Relaxed structures from a DFT study of the aqueous cleavage of the Si-O bond of SiF3-OSiH3 (a cluster model of SiO2) by HF2⁻ with NH4⁺; 3 further explicit waters, its parts already together

They can include metastable forms and fragments. Learned potentials proposed many of the starting structures.

The reactants' complex (5 F, 14 H, 1 N, 4 O and 2 Si atoms, singlet), relaxed in B3LYP-D4 in a continuum of water:
26
pbc="F F F"
F 2.673 1.141 -1.964
Si 1.162 0.782 -1.609
F 0.939 -0.657 -2.236
F 1.15 0.673 -0.029
O 0.233 1.912 -2.204
Si -1.264 2.465 -2.682
F -1.458 0.035 -0.89
F -1.161 -2.034 0.037
N -0.53 -0.866 2.508
O -1.587 1.547 1.381
O 1.424 -2.837 0.071
O 2.261 -1.373 2.24
H -1 3.654 -3.521
H -2.05 2.848 -1.493
H -1.948 1.424 -3.476
H -1.321 -0.988 -0.456
H -0.926 -1.159 3.406
H -0.87 -1.478 1.743
H -0.831 0.106 2.281
H 0.512 -0.935 2.534
H -1.564 1.1 0.506
H -0.983 2.299 1.291
H 1.825 -2.611 -0.781
H 0.482 -2.561 -0.012
H 2.764 -0.6 1.942
H 2.068 -1.886 1.415

The products' complex (5 F, 14 H, 1 N, 4 O and 2 Si atoms, singlet), relaxed in B3LYP-D4 in a continuum of water:
26
pbc="F F F"
F 0.411 -0.516 -3.185
Si -0.43 -0.633 -1.74
F -1.815 -1.222 -2.484
F 0.97 -0.036 -0.865
O 0.912 2.464 0.064
Si 0.34 3.698 -0.893
F 0.124 -2.197 -1.443
F -0.982 0.954 -1.83
N 1.772 -1.823 1.127
O -0.871 -2.896 1.449
O -0.928 1.153 1.695
O -1.322 -0.731 -0.09
H 0.899 4.947 -0.324
H 0.794 3.533 -2.294
H -1.14 3.776 -0.849
H 0.974 1.571 -0.349
H 2.453 -2.506 0.778
H 2.144 -1.379 1.974
H 1.594 -1.107 0.398
H 0.874 -2.303 1.343
H -1.308 -2.875 2.315
H -1.065 -3.773 1.082
H -1.716 1.692 1.863
H -0.285 1.759 1.263
H -1.207 -1.574 0.425
H -1.194 0.024 0.569

An intermediate (5 F, 14 H, 1 N, 4 O and 2 Si atoms, singlet), relaxed in B3LYP-D4 in a continuum of water:
26
pbc="F F F"
F 0.339 -1.447 -1.866
Si -0.681 -0.146 -1.448
F -2.017 -0.859 -2.202
F -1.1 -0.901 0.004
O 0.572 0.734 -0.618
Si 1.665 1.807 -1.223
F 0.676 -1.788 2.647
F -0.324 0.667 -2.89
N 0.619 -3.262 0.231
O 0.503 0.537 2.005
O -1.872 1.968 1.523
O -1.864 1.293 -0.997
H 1.017 3.026 -1.768
H 2.524 1.203 -2.27
H 2.527 2.209 -0.081
H 0.563 -2.599 -0.568
H 0.657 -2.731 1.123
H -0.218 -3.856 0.23
H 0.61 -0.801 2.394
H 1.451 -3.856 0.142
H 1.24 1.059 2.36
H 0.578 0.582 1.001
H -1.743 2.92 1.66
H -1.062 1.541 1.882
H -1.872 1.578 -0.022
H -2.787 1.124 -1.25

An intermediate (5 F, 14 H, 1 N, 4 O and 2 Si atoms, singlet), relaxed in B3LYP-D4 in a continuum of water:
26
pbc="F F F"
F -2.095 1.047 1.937
Si -1.808 0.438 0.39
F -1.345 -0.201 -1.11
F -2.209 -1.133 0.915
O -0.047 0.128 0.991
Si 0.556 0.587 2.504
F -3.371 0.734 -0.121
F -1.286 1.983 -0.12
N 1.264 2.218 -1.214
O -0.766 -3.323 0.077
O 0.945 -0.257 -2.554
O 1.326 -1.603 -0.174
H 1.977 0.174 2.468
H 0.455 2.051 2.651
H -0.143 -0.123 3.594
H 1.418 3.057 -1.783
H 0.976 -0.466 -3.5
H 1.995 2.16 -0.497
H 1.294 1.366 -1.816
H 0.33 2.26 -0.76
H -1.347 -2.609 0.414
H -0.702 -3.961 0.803
H 0.677 -2.353 -0.154
H 0 -0.279 -2.295
H 0.536 -0.584 0.465
H 1.369 -1.311 -1.112

An intermediate (5 F, 14 H, 1 N, 4 O and 2 Si atoms, singlet), relaxed in B3LYP-D4 in a continuum of water:
26
pbc="F F F"
F 2.463 0.897 -0.765
Si 0.947 1.013 -1.56
F -0.517 1.041 -2.416
F 1.622 1.998 -2.667
O 0.216 1.633 -0.228
Si 0.64 2.375 1.185
F -1.497 0.094 2.084
F 1.026 -0.607 -1.822
N -2.499 0.103 -0.55
O -1.029 -2.313 -0.973
O 2.548 -1.087 1.182
O -0.063 -1.729 1.528
H 1.228 1.417 2.147
H -0.581 2.986 1.754
H 1.63 3.445 0.904
H 3.045 -1.855 0.862
H -2.248 0.301 0.436
H -2.188 -0.865 -0.77
H -1.992 0.745 -1.176
H -3.511 0.195 -0.688
H -0.315 -1.962 -1.535
H -1.228 -3.201 -1.31
H 2.635 -0.416 0.476
H -0.387 -2.045 0.649
H 0.89 -1.475 1.393
H -0.835 -0.69 1.862

An intermediate (5 F, 14 H, 1 N, 4 O and 2 Si atoms, singlet), relaxed in B3LYP-D4 in a continuum of water:
26
pbc="F F F"
F -2.189 0.991 2.176
Si -1.811 0.463 0.603
F -1.379 -0.057 -0.951
F -2.206 -1.16 1.04
O -0.113 0.2 1.125
Si 0.581 0.688 2.54
F -3.41 0.723 0.109
F -1.406 2.086 0.154
N 0.942 2.122 -1.275
O -0.843 -3.179 -0.111
O 1.381 -0.427 -2.581
O 1.116 -1.517 -0.203
H 2.025 0.358 2.424
H 0.45 2.15 2.75
H 0.038 -0.028 3.721
H 0.974 2.901 -1.942
H 2.226 -0.556 -3.042
H 1.709 2.231 -0.602
H 1.064 1.224 -1.784
H 0.033 2.128 -0.764
H -1.435 -2.531 0.34
H -0.735 -3.913 0.514
H 0.429 -2.275 -0.228
H 0.696 -0.693 -3.216
H 0.625 -0.755 0.343
H 1.238 -1.173 -1.142
